Relaxed point defects in NSc2Mg (R-3m)

Each is one defect in a periodic cell, named by the atoms that it adds and removes. Nearby atoms may have rearranged, and its site needn't be the most stable one. Unless it was free, the lattice is the bulk crystal's, which may come from another functional.

O in place of one N atom (Mg42N41OSc84), relaxed in r2SCAN:
168
Lattice="1.6068 -8.349 0 -6.4271 -5.566 0 0 -1.8553 -47.4449" pbc="T T T"
Sc -4.82 -13.88 -46.172
Sc -3.214 -11.132 -46.192
Sc -0.03 -11.149 -46.172
Sc -4.79 -8.366 -46.172
Sc -1.605 -8.349 -46.19
Sc -3.214 -5.568 -46.19
Sc -0.001 -5.564 -46.19
N -4.82 -12.069 -44.811
N -1.599 -12.054 -44.811
N -3.222 -9.272 -44.811
N 0.008 -9.282 -44.817
N -4.829 -6.498 -44.817
N -1.607 -6.494 -44.801
N 0.001 -3.701 -44.817
Sc -3.206 -12.985 -43.673
Sc -4.822 -10.212 -43.673
Sc -1.613 -10.199 -43.673
Sc -3.212 -7.417 -43.672
Sc -0.004 -7.423 -43.672
Sc -1.603 -4.641 -43.672
Sc 0 -1.855 -43.679
Mg -4.818 -13.916 -40.904
Mg -3.213 -11.132 -40.903
Mg 0 -11.131 -40.904
Mg -4.821 -8.35 -40.904
Mg -1.606 -8.35 -40.902
Mg -3.214 -5.566 -40.902
Mg 0.001 -5.566 -40.902
Sc -3.213 -12.987 -38.2
Sc -4.82 -10.205 -38.2
Sc -1.606 -10.205 -38.2
Sc -3.213 -7.422 -38.201
Sc 0.001 -7.422 -38.201
Sc -1.607 -4.638 -38.201
Sc 0 -1.856 -38.201
Mg -4.821 -13.915 -35.588
Mg -3.214 -11.132 -35.588
Mg -4.82 -8.349 -35.588
Mg -1.607 -8.349 -35.588
Mg -3.214 -5.566 -35.588
Mg 0 -5.566 -35.588
Mg -1.607 -2.783 -35.588
Sc -4.821 -12.06 -32.976
Sc -1.607 -12.06 -32.976
Sc -3.214 -9.277 -32.976
Sc -0.001 -9.277 -32.976
Sc -4.821 -6.494 -32.976
Sc -1.607 -6.494 -32.976
Sc 0 -3.711 -32.976
Mg -4.821 -13.915 -30.273
Mg -3.214 -11.132 -30.273
Mg -4.821 -8.349 -30.273
Mg -1.607 -8.349 -30.273
Mg -3.214 -5.566 -30.273
Mg 0 -5.566 -30.273
Mg -1.607 -2.783 -30.273
Sc -4.82 -12.06 -27.494
Sc -1.607 -12.06 -27.494
Sc -3.214 -9.277 -27.494
Sc 0 -9.277 -27.494
Sc -4.82 -6.494 -27.494
Sc -1.607 -6.494 -27.494
Sc 0 -3.711 -27.494
N -3.214 -12.987 -26.371
N -4.82 -10.204 -26.371
N -1.607 -10.204 -26.371
N -3.214 -7.421 -26.371
N 0 -7.421 -26.371
N -1.607 -4.638 -26.371
N 0 -1.855 -26.371
Sc -4.82 -13.915 -24.976
Sc -3.214 -11.132 -24.976
Sc -4.82 -8.349 -24.976
Sc -1.607 -8.349 -24.976
Sc -3.214 -5.566 -24.976
Sc 0 -5.566 -24.976
Sc -1.607 -2.783 -24.976
N -4.82 -12.06 -23.722
N -3.214 -9.277 -23.722
N 0 -9.277 -23.722
N -4.82 -6.494 -23.722
N -1.607 -6.494 -23.722
N -3.214 -3.711 -23.722
N 0 -3.711 -23.722
Sc -3.214 -12.987 -22.469
Sc -4.82 -10.204 -22.469
Sc -1.607 -10.204 -22.469
Sc -3.214 -7.421 -22.469
Sc 0 -7.421 -22.469
Sc -1.607 -4.638 -22.469
Sc 0 -1.855 -22.469
N -4.82 -13.915 -21.074
N -3.214 -11.132 -21.074
N -4.82 -8.349 -21.074
N -1.607 -8.349 -21.074
N -3.213 -5.566 -21.074
N 0 -5.566 -21.074
N -1.607 -2.783 -21.074
Sc -4.82 -12.06 -19.951
Sc -3.213 -9.277 -19.951
Sc 0 -9.277 -19.951
Sc -4.82 -6.494 -19.951
Sc -1.607 -6.494 -19.951
Sc -3.214 -3.711 -19.951
Sc 0 -3.711 -19.951
Mg -3.214 -12.987 -17.172
Mg -4.82 -10.204 -17.171
Mg -1.606 -10.204 -17.171
Mg -3.213 -7.421 -17.171
Mg 0 -7.422 -17.172
Mg -1.606 -4.638 -17.172
Mg 0.001 -1.855 -17.172
Sc -4.82 -12.059 -14.469
Sc -3.213 -9.276 -14.469
Sc 0.001 -9.277 -14.469
Sc -4.82 -6.493 -14.469
Sc -1.606 -6.494 -14.469
Sc -3.213 -3.71 -14.469
Sc 0.001 -3.71 -14.469
Mg -4.82 -10.204 -11.857
Mg -1.607 -10.204 -11.857
Mg -3.213 -7.421 -11.857
Mg 0 -7.421 -11.857
Mg -4.82 -4.638 -11.857
Mg -1.607 -4.638 -11.857
Mg 0 -1.855 -11.857
Sc -4.821 -13.915 -9.244
Sc -3.214 -11.132 -9.244
Sc -4.821 -8.349 -9.244
Sc -1.607 -8.348 -9.244
Sc -3.214 -5.565 -9.245
Sc -0.001 -5.566 -9.245
Sc -1.607 -2.783 -9.245
Mg -4.821 -10.205 -6.543
Mg -1.606 -10.204 -6.543
Mg -3.214 -7.42 -6.543
Mg 0 -7.42 -6.541
Mg -4.82 -4.639 -6.541
Mg -1.607 -4.638 -6.541
Mg -0.002 -1.855 -6.541
Sc -4.82 -13.915 -3.766
Sc -3.217 -11.129 -3.773
Sc -1.608 -8.353 -3.773
Sc -4.816 -8.348 -3.773
Sc -3.208 -5.572 -3.771
Sc 0.002 -5.558 -3.771
Sc -1.615 -2.785 -3.771
N -4.821 -12.069 -2.628
N -3.214 -9.277 -2.644
N 0.008 -9.272 -2.628
N -4.828 -6.488 -2.628
N -1.598 -6.498 -2.633
N -3.222 -3.716 -2.633
N -0.001 -3.701 -2.633
Sc -4.819 -10.206 -1.254
Sc -1.606 -10.203 -1.254
Sc -3.216 -7.422 -1.254
Sc -0.03 -7.404 -1.273
Sc -4.79 -4.621 -1.273
Sc -1.607 -4.638 -1.253
Sc 0 -1.89 -1.273
N -3.22 -11.143 0
N -4.827 -8.337 0
N -1.593 -8.349 0
N -3.227 -5.566 0
N 0.007 -5.578 0
N -1.6 -2.772 0
O 0 0 0
